Relaxed structures from a DFT study of interstitial H in amorphous InGaZnO4 (cooled at 3 K/ps)

They can include metastable forms and reference structures, such as a clean host or a free molecule. Learned potentials proposed many of the starting structures, and made any amorphous part.

A periodic cell (24 Ga, 1 H, 24 In, 96 O and 24 Zn atoms, charge +1), relaxed in r2SCAN:
169
Lattice="12.7568 0 0 0 12.7568 0 0 0 12.7568" pbc="T T T"
O 12.39 8.257 0.143
Zn 2.576 10.698 0.056
O 9.616 1.139 0.219
O 2.588 8.52 0.279
O 4.773 10.378 0.341
O 4.894 3.924 0.379
Ga 8.572 9.02 0.441
O 9.858 10.482 0.422
O 5.255 7.366 0.535
O 1.661 5.376 0.623
O 9.529 7.436 0.672
O 5.159 0.753 0.755
Zn 12.553 4.695 0.931
Ga 4.273 8.755 1.08
Zn 5.254 5.617 1.205
In 11.884 10.147 1.17
O 11.77 2.969 1.321
Ga 8.408 4.366 1.314
In 6.233 11.66 1.293
Zn 5.763 2.527 1.437
In 1.146 7.387 1.445
O 2.541 2.357 1.478
Zn 12.491 1.006 1.622
O 2.425 11.789 1.712
O 7.118 5.57 1.771
O 7.624 2.771 1.945
O 7.687 9.687 1.942
Zn 8.935 1.267 1.995
Zn 2.564 4.273 2.022
O 12.204 6.152 2.187
O 11.47 12.062 2.212
O 7.874 12.463 2.407
In 3.59 0.754 2.482
O 9.719 4.79 2.537
O 0.582 9.255 2.562
In 9.345 10.98 2.637
In 10.282 6.903 2.679
O 10.651 9.23 2.787
O 4.178 5.282 2.891
O 3.856 8.953 2.9
O 5.045 12.035 3.059
O 4.942 2.333 3.206
In 11.1 3.295 3.306
O 2.024 6.817 3.251
In 1.959 10.621 3.333
O 12.579 1.412 3.539
Ga 7.135 6.072 3.532
O 1.386 3.894 3.582
Ga 3.836 7.129 3.614
O 9.591 1.946 3.762
O 8.532 7.242 3.768
Zn 7.409 8.835 3.82
O 5.817 7.33 3.939
Zn 7.757 2.83 3.973
Ga 4.805 3.925 4.03
Ga 12.051 9.258 4.038
Zn 4.812 10.308 4.066
Zn 6.692 12.471 4.058
Ga 11.74 12.465 4.127
In 0.513 5.712 4.259
O 2.575 0.921 4.428
Ga 1.275 2.276 4.447
O 6.631 4.429 4.405
O 11.976 7.38 4.522
O 6.688 10.51 4.491
O 0.138 10.988 4.507
O 9.937 11.749 4.498
O 11.66 4.462 4.882
O 7.345 1.223 5.034
O 3.121 10.669 5.062
O 3.715 3.972 5.516
O 3.599 7.151 5.469
In 9.37 0.82 5.697
O 11.17 9.436 5.723
O 11.443 0.583 5.816
Zn 5.511 7.312 6.026
Zn 10.322 4.753 6.184
Ga 11.194 7.646 6.175
O 8.234 9.138 6.227
Zn 9.646 10.571 6.247
In 3.005 12.521 6.194
O 0.911 2.494 6.271
O 8.761 3.468 6.298
Ga 3.108 5.557 6.258
Zn 7.005 4.419 6.437
O 9.747 6.577 6.35
O 1.276 5.687 6.475
O 5.214 12.282 6.489
Zn 6.265 1.191 6.593
O 6.941 6.292 6.645
O 5.182 9.107 6.558
O 1.153 8.846 6.739
In 6.666 10.518 6.662
In 3.165 9.216 6.755
O 8.277 11.997 6.786
In 12.691 10.514 6.9
Ga 12.745 1.045 7.005
Ga 8.27 7.47 6.993
O 1.056 12.286 6.976
Zn 3.853 2.796 7.087
O 5.859 3.031 7.215
Zn 0.696 4.018 7.519
O 4.194 5.828 7.716
O 10.871 11.057 7.8
O 3.431 1.081 7.937
O 11.762 7.577 7.897
O 9.799 1.325 7.992
Ga 9.322 3.118 8.048
O 10.823 4.168 8.076
O 3.239 10.977 8.092
In 0.965 7.142 8.218
H 3.645 7.121 8.221
O 2.58 3.634 8.396
O 3.008 7.87 8.497
O 6.562 0.934 8.628
In 4.89 12.281 8.642
O 12.627 1.627 8.739
O 8.491 7.833 8.782
In 8.308 12.45 8.825
O 6.682 10.828 8.92
Ga 6.419 2.731 9.055
Zn 10.334 7.539 9.123
Ga 3.766 4.859 9.177
O 0.35 5.128 9.156
O 0.28 10.319 9.248
O 8.038 3.602 9.277
Ga 1.991 11.093 9.418
In 2.041 1.893 9.549
Ga 10.937 1.289 9.614
Ga 11.067 10.633 9.565
Zn 8.045 9.382 9.721
O 5.055 3.732 9.778
Ga 11.44 4.586 9.854
O 9.236 10.898 10.029
O 1.626 12.682 10.239
O 10.107 5.94 10.28
O 9.071 0.864 10.401
O 1.18 7.373 10.431
O 11.073 8.871 10.491
O 10.962 2.904 10.564
O 5.187 8.551 10.57
O 11.399 12.377 10.583
Zn 8.456 5.003 10.69
O 3.388 5.785 10.702
In 3.252 7.974 10.736
O 4.796 12.164 10.693
O 2.479 10.024 10.88
In 0.397 9.158 11.106
O 1.324 3.198 11.155
In 1.371 5.285 11.2
In 5.871 10.41 11.18
O 3.433 1.76 11.299
O 6.392 2.233 11.288
O 6.732 5.495 11.332
Ga 5.623 4.038 11.503
Ga 0.273 12.479 11.462
Zn 6.311 7.332 11.611
O 7.61 8.868 11.638
Ga 5.013 0.942 11.685
Zn 8.285 2.104 11.684
O 12.051 5.26 11.826
In 9.29 12.069 11.882
In 10.93 7.04 11.964
O 7.216 11.724 12.192
O 8.948 3.893 12.364
O 0.384 10.884 12.397
Ga 2.071 2.172 12.495
Zn 10.73 2.81 12.467
O 0.586 0.998 12.693

A periodic cell (24 Ga, 1 H, 24 In, 96 O and 24 Zn atoms, charge +1), relaxed in HSE06:
169
Lattice="12.7568 0 0 0 12.7568 0 0 0 12.7568" pbc="T T T"
O 12.402 8.263 0.14
Zn 2.562 10.678 0.084
O 9.604 1.129 0.212
O 2.592 8.527 0.297
O 4.918 3.933 0.361
Ga 8.585 9.034 0.424
O 4.785 10.38 0.355
O 9.87 10.49 0.412
O 5.26 7.367 0.542
O 1.643 5.387 0.628
O 9.546 7.452 0.641
O 5.159 0.76 0.744
Zn 12.531 4.718 0.938
Ga 4.28 8.754 1.082
Zn 5.26 5.618 1.209
In 11.89 10.142 1.169
O 11.759 2.979 1.328
Ga 8.398 4.349 1.31
In 6.224 11.689 1.285
Zn 5.747 2.533 1.438
O 2.557 2.357 1.47
In 1.148 7.396 1.453
Zn 12.478 1.012 1.623
O 2.438 11.79 1.742
O 7.122 5.556 1.777
O 7.726 9.678 1.943
Zn 8.918 1.262 1.991
O 7.616 2.766 1.954
Zn 2.547 4.277 2.026
O 12.191 6.18 2.196
O 11.467 12.051 2.21
O 7.881 12.44 2.399
In 3.59 0.761 2.497
O 9.726 4.789 2.5
In 10.262 6.902 2.637
O 0.59 9.269 2.563
In 9.362 10.973 2.622
O 10.663 9.225 2.776
O 4.179 5.285 2.892
O 3.876 8.934 2.9
O 5.056 12.052 3.05
O 4.928 2.345 3.206
O 2.022 6.803 3.243
In 11.08 3.3 3.302
In 1.933 10.648 3.352
O 12.574 1.405 3.541
Ga 7.14 6.061 3.533
O 1.379 3.894 3.591
Ga 3.832 7.126 3.614
O 8.54 7.228 3.748
O 9.591 1.945 3.76
Zn 7.386 8.819 3.776
O 5.83 7.321 3.938
Zn 7.752 2.819 3.984
Ga 4.802 3.934 4.033
Ga 12.054 9.252 4.033
Zn 4.793 10.327 4.051
Zn 6.716 12.442 4.055
Ga 11.732 12.462 4.123
In 0.506 5.712 4.25
O 2.574 0.927 4.436
Ga 1.263 2.273 4.448
O 6.628 4.427 4.408
O 12.029 7.396 4.55
O 6.669 10.489 4.497
O 0.127 10.988 4.499
O 9.932 11.743 4.485
O 11.643 4.477 4.855
O 7.358 1.203 5.04
O 3.109 10.679 5.064
O 3.725 3.982 5.522
O 3.609 7.144 5.464
In 9.371 0.791 5.687
O 11.182 9.439 5.72
O 11.432 0.575 5.813
Zn 5.519 7.333 6.015
Zn 10.32 4.763 6.186
Ga 11.213 7.654 6.176
O 8.228 9.144 6.248
In 3 12.525 6.199
O 0.886 2.493 6.265
O 8.754 3.49 6.303
Ga 3.112 5.562 6.258
O 9.761 6.596 6.348
Zn 9.647 10.556 6.254
Zn 6.997 4.431 6.446
O 1.285 5.69 6.483
O 5.209 12.274 6.499
Zn 6.277 1.175 6.599
O 5.173 9.115 6.583
O 6.942 6.307 6.652
In 6.664 10.512 6.661
O 1.17 8.871 6.779
In 3.17 9.235 6.776
O 8.28 11.994 6.793
In 12.694 10.515 6.904
Ga 12.736 1.042 6.999
Ga 8.28 7.473 6.997
O 1.048 12.285 6.952
Zn 3.858 2.8 7.096
O 5.861 3.019 7.215
Zn 0.716 4.022 7.522
O 4.174 5.817 7.73
O 10.883 11.034 7.802
O 3.429 1.072 7.931
O 11.78 7.567 7.893
O 9.797 1.328 7.993
Ga 9.318 3.115 8.039
O 10.813 4.167 8.077
O 3.233 10.983 8.109
In 0.971 7.141 8.222
H 3.635 7.104 8.22
O 2.58 3.614 8.412
O 3.008 7.857 8.492
O 6.56 0.929 8.63
In 4.891 12.276 8.639
O 12.626 1.611 8.735
O 8.514 7.843 8.777
In 8.3 12.444 8.824
O 6.686 10.829 8.916
Ga 6.414 2.726 9.051
Zn 10.351 7.536 9.122
Ga 3.754 4.85 9.188
O 0.349 5.128 9.165
O 8.035 3.59 9.271
O 0.276 10.335 9.272
Ga 1.99 11.092 9.436
Ga 10.935 1.289 9.609
In 2.036 1.885 9.556
Ga 11.072 10.641 9.57
Zn 8.042 9.386 9.717
O 5.06 3.739 9.777
Ga 11.438 4.58 9.845
O 9.243 10.903 10.026
O 1.618 12.683 10.242
O 10.12 5.939 10.284
O 9.069 0.847 10.393
O 1.179 7.383 10.429
O 11.085 8.87 10.494
O 10.965 2.901 10.562
O 5.168 8.567 10.594
O 11.4 12.383 10.584
Zn 8.462 5.001 10.679
O 3.358 5.792 10.694
In 3.245 7.975 10.717
O 4.822 12.168 10.684
O 2.472 10.015 10.887
In 0.401 9.162 11.107
O 1.343 3.202 11.159
In 1.36 5.285 11.208
In 5.865 10.413 11.196
O 3.42 1.738 11.295
O 6.385 2.231 11.276
O 6.739 5.505 11.313
Ga 5.649 4.042 11.492
Ga 0.269 12.478 11.465
Zn 6.307 7.341 11.618
O 7.604 8.882 11.637
Ga 5.007 0.947 11.676
Zn 8.281 2.095 11.662
O 12.052 5.274 11.831
In 9.283 12.067 11.876
In 10.95 7.053 11.95
O 7.221 11.707 12.203
O 8.929 3.878 12.36
O 0.384 10.885 12.402
Ga 2.07 2.164 12.496
Zn 10.716 2.804 12.469
O 0.586 0.994 12.697

A periodic cell (24 Ga, 24 In, 96 O and 24 Zn atoms), relaxed in r2SCAN:
168
Lattice="12.7568 0 0 0 12.7568 0 0 0 12.7568" pbc="T T T"
Zn 2.557 10.681 0.084
O 9.616 1.139 0.217
O 12.388 8.267 0.159
O 4.79 10.371 0.338
O 4.894 3.94 0.369
O 2.516 8.63 0.392
Ga 8.58 9.02 0.428
O 9.863 10.481 0.419
O 5.2 7.365 0.511
O 1.672 5.396 0.623
O 5.161 0.752 0.748
O 9.535 7.44 0.675
Zn 12.565 4.708 0.927
Ga 4.237 8.758 1.084
Zn 5.249 5.633 1.228
In 11.891 10.152 1.174
O 11.782 2.974 1.311
Ga 8.409 4.363 1.312
In 6.239 11.663 1.284
Zn 5.757 2.536 1.417
O 2.553 2.365 1.476
In 1.157 7.401 1.481
Zn 12.505 1.01 1.619
O 2.42 11.798 1.741
O 7.119 5.554 1.772
O 7.626 2.76 1.929
O 7.679 9.699 1.916
Zn 8.945 1.261 1.998
Zn 2.565 4.287 2.026
O 12.212 6.161 2.193
O 11.47 12.071 2.202
O 7.88 12.454 2.412
In 3.591 0.75 2.487
O 9.738 4.789 2.513
O 0.561 9.257 2.588
In 9.343 10.966 2.646
In 10.274 6.905 2.696
O 10.644 9.239 2.79
O 4.166 5.254 2.89
O 3.817 9.004 2.916
O 5.062 12.04 3.055
O 4.962 2.312 3.194
In 11.119 3.304 3.3
O 2.06 6.829 3.288
In 1.983 10.577 3.344
O 12.585 1.414 3.536
O 1.328 3.89 3.542
Ga 7.101 6.073 3.544
Ga 3.893 7.154 3.663
O 5.801 7.367 3.715
Zn 7.28 8.791 3.712
O 9.592 1.965 3.755
O 8.511 7.243 3.768
Zn 7.735 2.822 3.952
Ga 4.789 3.902 4.02
Zn 4.801 10.326 4.049
Ga 12.046 9.273 4.051
Zn 6.706 12.443 4.068
Ga 11.743 12.477 4.121
In 0.515 5.726 4.26
O 2.586 0.933 4.44
Ga 1.287 2.288 4.447
O 6.612 4.417 4.401
O 11.954 7.386 4.512
O 6.665 10.473 4.513
O 0.139 11.01 4.506
O 9.936 11.769 4.495
O 11.648 4.48 4.878
O 7.345 1.217 5.02
O 3.139 10.662 5.089
O 3.637 3.918 5.456
O 3.667 7.144 5.508
In 9.368 0.843 5.694
O 11.15 9.454 5.718
O 11.438 0.598 5.814
Zn 10.317 4.758 6.189
Ga 3.106 5.542 6.221
Ga 11.201 7.668 6.175
In 3.007 12.513 6.207
O 0.895 2.509 6.263
O 8.758 3.465 6.301
O 9.759 6.587 6.341
O 8.273 9.185 6.309
Zn 9.649 10.608 6.261
Zn 6.99 4.423 6.429
O 1.277 5.668 6.438
O 5.222 12.261 6.495
Zn 6.288 1.159 6.598
O 6.964 6.309 6.559
O 1.098 8.865 6.601
In 6.653 10.483 6.676
Zn 5.311 7.179 6.81
O 5.185 9.059 6.794
In 3.133 9.162 6.762
O 8.26 12.023 6.784
In 12.695 10.538 6.877
Ga 12.739 1.063 7.004
Ga 8.277 7.484 6.957
O 1.053 12.31 6.978
Zn 3.867 2.819 7.074
O 5.875 3.001 7.191
Zn 0.704 4.026 7.521
O 4.382 5.588 7.561
O 10.889 11.083 7.807
O 3.444 1.095 7.935
O 11.757 7.583 7.9
O 9.804 1.335 7.997
Ga 9.313 3.125 8.054
O 10.805 4.184 8.088
O 3.226 10.983 8.086
In 0.961 7.145 8.184
O 2.585 3.661 8.382
O 2.917 7.777 8.362
O 6.559 0.927 8.642
In 4.888 12.27 8.643
O 12.631 1.642 8.74
O 8.468 7.793 8.777
In 8.311 12.441 8.828
O 6.699 10.837 8.945
Ga 6.405 2.728 9.046
Ga 3.791 4.909 9.119
O 0.347 5.131 9.149
Zn 10.32 7.529 9.122
O 8.024 3.603 9.277
O 0.286 10.306 9.256
Ga 1.992 11.092 9.422
In 2.062 1.913 9.544
Ga 10.941 1.292 9.613
Ga 11.088 10.617 9.565
Zn 8.045 9.364 9.704
O 5.038 3.728 9.762
Ga 11.449 4.59 9.863
O 9.253 10.879 10.025
O 1.629 12.69 10.228
O 10.106 5.939 10.292
O 9.072 0.859 10.401
In 3.289 7.984 10.407
O 1.196 7.36 10.451
O 5.226 8.56 10.509
O 11.095 8.854 10.491
O 10.967 2.904 10.568
O 11.406 12.381 10.585
Zn 8.449 5.01 10.688
O 3.428 5.805 10.652
O 4.793 12.162 10.693
O 2.505 10.001 10.862
In 0.442 9.14 11.13
O 1.348 3.224 11.154
In 1.404 5.316 11.196
In 5.878 10.411 11.18
O 3.435 1.759 11.298
O 6.385 2.241 11.287
O 6.719 5.505 11.307
Ga 5.602 4.053 11.484
Ga 0.283 12.487 11.456
Zn 6.28 7.338 11.617
O 7.607 8.865 11.635
Ga 5.017 0.942 11.679
Zn 8.277 2.1 11.682
O 12.067 5.267 11.821
In 9.303 12.065 11.876
In 10.944 7.049 11.966
O 7.226 11.735 12.184
O 8.942 3.891 12.356
O 0.396 10.893 12.394
Ga 2.079 2.187 12.495
Zn 10.725 2.814 12.47
O 0.597 1.008 12.687

A periodic cell (24 Ga, 24 In, 96 O and 24 Zn atoms), relaxed in HSE06:
168
Lattice="12.7568 0 0 0 12.7568 0 0 0 12.7568" pbc="T T T"
Zn 2.535 10.672 0.113
O 9.605 1.127 0.209
O 12.4 8.272 0.155
O 4.915 3.945 0.351
O 2.513 8.645 0.429
Ga 8.59 9.031 0.421
O 4.806 10.371 0.356
O 9.873 10.487 0.409
O 5.187 7.367 0.517
O 1.658 5.406 0.629
O 9.553 7.454 0.649
O 5.161 0.755 0.738
Zn 12.547 4.726 0.929
Ga 4.238 8.763 1.095
Zn 5.245 5.632 1.227
In 11.894 10.146 1.17
O 11.77 2.982 1.318
Ga 8.401 4.346 1.304
In 6.232 11.686 1.278
Zn 5.743 2.538 1.418
O 2.565 2.36 1.471
In 1.156 7.406 1.491
Zn 12.497 1.014 1.62
O 7.12 5.541 1.759
O 2.431 11.798 1.775
O 7.619 2.757 1.937
O 7.715 9.689 1.925
Zn 8.926 1.255 1.992
Zn 2.55 4.288 2.03
O 12.2 6.181 2.197
O 11.47 12.059 2.199
O 7.887 12.433 2.403
In 3.591 0.757 2.505
O 9.741 4.789 2.479
O 0.563 9.266 2.589
In 9.359 10.961 2.632
In 10.258 6.902 2.66
O 10.653 9.235 2.777
O 4.164 5.254 2.888
O 3.826 8.996 2.925
O 5.074 12.056 3.049
O 4.951 2.324 3.194
In 11.097 3.309 3.294
O 2.058 6.818 3.286
In 1.967 10.582 3.358
O 12.582 1.406 3.538
Ga 7.102 6.066 3.523
O 1.325 3.891 3.553
Ga 3.892 7.155 3.665
O 8.516 7.225 3.746
O 5.805 7.353 3.705
Zn 7.272 8.78 3.697
O 9.594 1.962 3.752
Zn 7.733 2.814 3.962
Ga 4.789 3.912 4.021
Ga 12.043 9.265 4.044
Zn 4.787 10.348 4.043
Zn 6.73 12.418 4.065
Ga 11.739 12.471 4.115
In 0.508 5.725 4.254
Ga 1.274 2.286 4.447
O 6.613 4.422 4.398
O 2.589 0.947 4.451
O 11.987 7.394 4.528
O 6.649 10.459 4.522
O 0.131 11.005 4.497
O 9.934 11.761 4.48
O 11.631 4.491 4.852
O 7.36 1.2 5.026
O 3.128 10.677 5.09
O 3.651 3.933 5.462
O 3.673 7.143 5.505
In 9.372 0.811 5.682
O 11.156 9.452 5.712
O 11.43 0.588 5.81
Zn 10.316 4.769 6.19
Ga 3.105 5.55 6.217
Ga 11.212 7.672 6.172
In 3.001 12.52 6.212
O 0.871 2.51 6.256
O 8.754 3.488 6.305
O 9.765 6.604 6.34
O 8.258 9.184 6.315
Zn 9.648 10.589 6.269
Zn 6.989 4.436 6.429
O 1.281 5.671 6.439
O 5.218 12.254 6.507
Zn 6.296 1.147 6.6
O 6.957 6.318 6.612
O 1.109 8.893 6.625
In 6.647 10.475 6.679
Zn 5.297 7.183 6.831
O 5.172 9.068 6.817
In 3.132 9.185 6.776
O 8.267 12.016 6.792
In 12.696 10.544 6.868
Ga 12.732 1.062 6.997
Ga 8.283 7.487 6.968
O 1.046 12.312 6.952
Zn 3.87 2.824 7.077
O 5.877 2.996 7.188
Zn 0.722 4.03 7.521
O 4.351 5.595 7.577
O 10.904 11.055 7.806
O 3.444 1.088 7.929
O 11.775 7.565 7.89
O 9.805 1.337 7.997
Ga 9.313 3.121 8.044
O 10.8 4.182 8.088
O 3.219 10.995 8.101
In 0.966 7.144 8.186
O 2.585 3.64 8.395
O 2.905 7.792 8.357
O 6.558 0.925 8.64
In 4.889 12.268 8.64
O 12.633 1.627 8.735
O 8.5 7.816 8.775
In 8.302 12.435 8.828
O 6.705 10.84 8.941
Ga 6.404 2.727 9.033
Ga 3.783 4.893 9.128
Zn 10.343 7.525 9.122
O 0.347 5.131 9.155
O 8.025 3.588 9.273
O 0.286 10.318 9.283
Ga 1.993 11.088 9.442
In 2.06 1.904 9.55
Ga 10.942 1.292 9.607
Ga 11.098 10.624 9.57
Zn 8.046 9.371 9.714
O 5.047 3.73 9.763
Ga 11.45 4.586 9.856
O 9.264 10.886 10.023
O 1.624 12.69 10.231
O 10.121 5.937 10.296
O 9.072 0.842 10.392
In 3.288 7.983 10.384
O 1.199 7.367 10.451
O 5.209 8.572 10.53
O 11.109 8.852 10.494
O 10.973 2.901 10.566
O 3.402 5.813 10.636
O 11.408 12.388 10.583
Zn 8.457 5.008 10.678
O 4.819 12.165 10.684
O 2.501 9.989 10.87
In 0.448 9.14 11.131
O 1.371 3.23 11.158
In 1.398 5.319 11.203
In 5.868 10.412 11.197
O 3.424 1.736 11.294
O 6.381 2.236 11.282
O 6.726 5.514 11.29
Ga 5.632 4.052 11.476
Ga 0.28 12.485 11.457
Zn 6.271 7.344 11.629
O 7.6 8.874 11.642
Ga 5.013 0.945 11.673
Zn 8.276 2.092 11.657
O 12.07 5.281 11.823
In 9.294 12.061 11.87
In 10.963 7.061 11.954
O 7.23 11.715 12.194
O 8.929 3.875 12.35
O 0.395 10.894 12.397
Ga 2.08 2.179 12.494
Zn 10.714 2.803 12.47
O 0.597 1.005 12.688

A periodic cell (24 Ga, 1 H, 24 In, 96 O and 24 Zn atoms, charge +1), relaxed in r2SCAN:
169
Lattice="12.7568 0 0 0 12.7568 0 0 0 12.7568" pbc="T T T"
Zn 2.62 10.708 0.058
O 9.586 1.121 0.238
O 12.382 8.268 0.179
O 4.815 10.37 0.292
O 4.868 3.944 0.425
O 2.525 8.639 0.393
Ga 8.617 8.98 0.524
O 9.849 10.482 0.477
O 1.667 5.399 0.631
O 5.243 7.395 0.574
O 9.588 7.412 0.733
O 5.15 0.759 0.764
Zn 12.553 4.716 0.92
Ga 4.247 8.79 1.082
Zn 5.255 5.647 1.238
In 11.881 10.159 1.184
In 6.212 11.672 1.245
O 11.759 2.992 1.324
Ga 8.417 4.369 1.376
O 2.533 2.354 1.491
Zn 5.75 2.531 1.453
In 1.155 7.408 1.474
Zn 12.519 1.01 1.643
O 2.423 11.797 1.734
O 7.153 5.613 1.79
O 7.676 9.702 1.94
Zn 8.912 1.258 2.025
O 7.614 2.777 1.984
Zn 2.577 4.279 2.008
O 12.236 6.137 2.226
O 11.456 12.069 2.237
O 7.853 12.439 2.419
In 3.581 0.741 2.499
O 9.707 4.828 2.627
O 0.53 9.265 2.597
In 10.323 6.909 2.719
In 9.345 10.988 2.684
O 10.605 9.208 2.831
O 4.156 5.274 2.904
O 3.83 9.035 2.928
O 5.064 12.026 3.064
O 4.927 2.302 3.217
In 11.118 3.283 3.313
O 2.041 6.871 3.295
In 1.979 10.566 3.325
O 12.585 1.427 3.547
Zn 6.989 8.836 3.504
O 1.371 3.899 3.554
Ga 7.018 6.023 3.564
Ga 3.848 7.184 3.668
O 5.765 7.356 3.686
O 9.588 1.954 3.782
O 8.446 7.256 3.942
Zn 7.737 2.805 4.009
Ga 4.728 3.894 4.028
Ga 12.027 9.283 4.067
Zn 4.759 10.385 4.143
Zn 6.696 12.432 4.089
Ga 11.734 12.491 4.144
In 0.547 5.72 4.272
O 2.573 0.929 4.446
O 6.566 4.382 4.39
Ga 1.295 2.299 4.454
O 11.973 7.385 4.537
O 0.124 11.009 4.527
O 9.932 11.761 4.539
O 6.658 10.446 4.577
O 11.699 4.44 4.892
O 7.352 1.196 5.064
O 3.069 10.641 5.116
O 3.634 3.967 5.5
O 3.67 7.191 5.518
O 11.125 9.446 5.744
O 11.439 0.631 5.82
In 9.364 0.82 5.755
Ga 8.351 7.457 5.835
Zn 10.31 4.708 6.098
In 2.987 12.52 6.213
O 0.92 2.531 6.275
O 8.714 3.559 6.299
Ga 3.142 5.603 6.271
O 6.997 6.359 6.329
Ga 11.413 7.708 6.271
Zn 9.648 10.609 6.328
Zn 6.909 4.461 6.42
O 9.881 6.606 6.366
O 1.302 5.703 6.466
O 8.296 9.13 6.533
O 5.173 12.299 6.474
Zn 6.243 1.184 6.61
O 0.994 8.831 6.647
In 6.629 10.484 6.749
In 3.071 9.128 6.775
O 5.139 9.088 6.794
O 8.262 11.994 6.841
Zn 5.396 7.241 6.856
In 12.696 10.593 6.855
Ga 12.733 1.105 7.015
O 1.041 12.351 6.997
Zn 3.844 2.833 7.087
O 5.85 3.041 7.204
Zn 0.787 4.051 7.526
O 4.472 5.655 7.582
O 10.915 11.165 7.803
O 3.403 1.129 7.96
O 9.789 1.459 7.974
O 11.684 7.498 8.038
Ga 9.238 3.218 8.07
H 8.325 8.355 8.074
O 3.177 10.985 8.075
O 10.573 4.493 8.18
In 0.911 7.132 8.289
O 2.619 3.728 8.403
O 2.873 7.769 8.392
Zn 9.995 6.575 8.489
O 6.517 0.975 8.644
O 12.592 1.719 8.735
In 4.827 12.308 8.66
O 8.502 7.781 8.853
O 6.547 10.965 8.905
In 8.2 12.409 8.888
Ga 6.367 2.758 9.062
Ga 3.835 4.976 9.133
O 0.319 5.089 9.167
O 7.967 3.643 9.322
O 0.266 10.308 9.279
Ga 1.967 11.116 9.427
Ga 10.895 1.318 9.594
In 2.054 1.954 9.559
Ga 11.118 10.7 9.559
O 5.012 3.746 9.805
Ga 11.457 4.592 9.985
O 9.254 10.905 10.031
Zn 8.95 8.991 10.234
O 1.598 12.721 10.22
O 9.05 0.863 10.387
O 10.031 5.926 10.37
In 3.281 8.03 10.437
O 1.163 7.38 10.5
O 5.236 8.547 10.546
O 10.924 2.909 10.588
O 10.995 9.006 10.638
O 11.399 12.431 10.586
O 3.427 5.854 10.666
O 4.784 12.147 10.723
Zn 8.416 4.958 10.811
O 2.478 10.027 10.869
In 6.015 10.397 11.035
O 1.333 3.241 11.172
In 1.425 5.329 11.216
In 0.416 9.179 11.16
O 3.418 1.77 11.313
O 6.359 2.238 11.331
O 6.69 5.487 11.398
Ga 5.573 4.032 11.534
Ga 0.273 12.512 11.469
Zn 6.271 7.334 11.645
Ga 4.989 0.927 11.691
Zn 8.244 2.071 11.707
O 7.698 8.788 11.715
O 12.067 5.299 11.812
In 10.942 7.111 11.895
In 9.324 12.062 11.885
O 7.254 11.71 12.165
O 8.937 3.856 12.434
O 0.376 10.925 12.413
Ga 2.063 2.193 12.509
Zn 10.705 2.767 12.495
O 0.564 1.038 12.697
